Relaxed surfaces of TiNb3O6 (R-3)

Miller indices refer to the conventional cell with roughly a = 8.0 Å, c = 14.5 Å. A slab's termination, or an adsorbate's site, needn't be the most stable one. Unless it was free, the lattice is the bulk crystal's, which may come from another functional.

A (3-1-21) slab (24 Nb, 48 O and 8 Ti atoms), relaxed in r2SCAN:
80
Lattice="6.6355 0 0 0.923 15.429 0 0 0 28.1385" pbc="T T F"
O 6.729 13.18 7.509
O 2.033 15.188 8.317
O 2.898 12.119 8.464
Nb 0.831 11.982 8.82
Nb 6.858 14.621 8.819
O 5.567 11.348 9.36
Nb 2.724 13.925 9.571
O 4.851 14.376 9.578
Ti 3.771 10.98 9.729
O 2.053 7.343 10.051
O 1.777 10.55 10.152
O 5.598 0.731 10.374
O 4.041 9.363 10.738
Nb 5.749 12.879 10.787
O 4.799 6.291 11.023
O 3.639 12.295 11.031
Ti 3.902 0.347 11.112
O 2.948 15.399 11.065
Nb 2.728 6.141 11.406
Nb 2.119 8.781 11.361
Nb 1.612 12.117 11.606
Nb 1.046 14.846 11.559
O 0.829 5.545 11.947
O 6.812 8.593 12.1
Nb 4.67 8.058 12.159
O 6.349 11.541 12.211
O 5.601 14.45 12.188
Ti 5.686 5.17 12.299
O 3.886 1.616 12.506
O 3.677 4.74 12.712
O 1.98 10.398 12.917
O 1.739 13.533 13.073
O 5.921 3.556 13.302
Nb 1.022 7.126 13.385
O 6.636 0.607 13.458
Ti 6.647 10.2 13.498
O 5.521 6.537 13.567
O 4.881 9.531 13.629
Nb 4.607 0.287 14.036
Nb 4.05 3.012 13.953
Nb 2.952 9.038 14.102
Nb 3.508 6.313 14.186
O 3.601 15.223 14.509
O 2.037 2.788 14.571
Ti 1.834 14.554 14.64
O 0.922 8.718 14.681
Nb 6.537 2.199 14.754
O 1.637 5.769 14.837
O 6.743 11.221 15.065
O 6.501 14.355 15.221
O 3.882 4.585 15.426
O 3.672 7.708 15.633
Ti 1.873 4.155 15.839
O 2.133 13.213 15.927
O 0.746 0.732 16.039
Nb 2.888 1.266 15.979
O 2.881 10.304 15.95
O 6.729 3.78 16.191
Nb 6.869 12.637 16.533
Nb 0.8 9.907 16.579
Nb 4.831 3.184 16.732
Nb 5.439 0.544 16.777
Ti 3.656 8.978 17.027
O 2.759 3.034 17.115
O 5.533 9.355 17.073
O 4.843 12.459 17.107
Nb 2.732 11.875 17.352
O 4.44 15.39 17.401
O 1.96 8.594 17.765
O 6.705 14.204 17.986
O 5.505 1.981 18.088
Ti 4.71 13.774 18.409
O 3.63 10.378 18.56
Nb 5.757 10.829 18.567
O 2.915 13.406 18.778
Nb 1.624 10.133 19.32
Nb 1.015 12.772 19.318
O 5.583 12.634 19.674
O 6.449 9.565 19.821
O 1.752 11.574 20.63

A (21-31) slab (24 Nb, 48 O and 8 Ti atoms), relaxed in r2SCAN:
80
Lattice="6.6355 0 0 -0.923 15.429 0 0 0 27.7028" pbc="T T F"
O 2.992 3.212 7.455
O 1.046 5.342 7.776
Nb 1.178 3.433 8.18
O 0.848 1.33 8.742
O 5.815 3.267 8.965
O 3.859 5.782 9.131
Nb 3.687 3.654 9.172
Nb 1.788 5.709 9.509
Ti 5.794 1.261 9.565
O 3.917 1.639 9.714
O 0.153 12.779 9.991
O 4.831 14.918 10.168
O -0.106 5.988 10.303
Nb 2.017 1.858 10.429
Nb 5.006 12.96 10.748
Nb 0.078 3.939 10.763
Ti 4.735 6.116 10.785
O -0.062 1.87 11.168
O 4.602 4.333 11.261
O 4.696 10.945 11.318
O 2.73 6.282 11.376
O 3.005 12.845 11.51
O 1.018 15.305 11.48
Nb 0.885 13.253 11.725
Nb 2.574 4.197 11.843
Nb 5.617 15.291 12.118
Ti 2.957 10.878 12.166
O 1.099 11.226 12.297
O 2.704 2.243 12.396
O 4.97 7.031 12.47
O 0.689 4.395 12.667
O 2.968 9.098 12.73
O 4.623 0.134 12.817
Nb 5.824 11.478 12.988
Ti 2.844 0.578 13.253
Nb 3.069 7.153 13.33
Nb 3.865 13.577 13.347
O 1.763 13.986 13.698
O 2.969 5.081 13.85
O 3.744 11.5 13.751
O 0.839 0.457 13.853
O 1.122 6.982 14.005
O 5.777 9.467 13.952
Ti 0.964 4.96 14.45
Nb 5.656 7.39 14.356
Nb -0.184 13.814 14.373
Nb 3.697 9.489 14.714
O 5.821 5.405 14.886
O 3.12 1.143 15.036
O -0.083 11.869 14.973
O 4.551 13.936 15.233
O 1.104 3.295 15.307
O 1.787 9.741 15.406
Ti -0.072 10.089 15.537
Nb 3.904 5.676 15.585
Nb 1.234 1.341 15.859
Nb 2 7.715 15.978
O 1.868 5.662 16.223
O -0.12 8.122 16.193
O 0.155 14.685 16.327
O 5.842 1.206 16.442
O 4.825 10.022 16.385
O 3.87 3.668 16.535
Nb 3.731 1.599 16.94
Ti 4.786 14.851 16.918
Nb 4.515 8.007 16.955
Nb 1.791 3.68 17.274
O 2.991 14.979 17.4
O 4.69 6.05 17.535
O 2.732 8.188 17.711
O -0.109 3.899 17.988
Ti 4.65 4.277 18.137
Nb 1.097 15.259 18.194
Nb 0.121 1.885 18.531
O 5.662 15.186 18.572
O 4.629 2.271 18.738
O 2.961 4.209 18.961
Nb 2.63 2.105 19.523
O 2.762 0.196 19.927
O 0.816 2.326 20.248
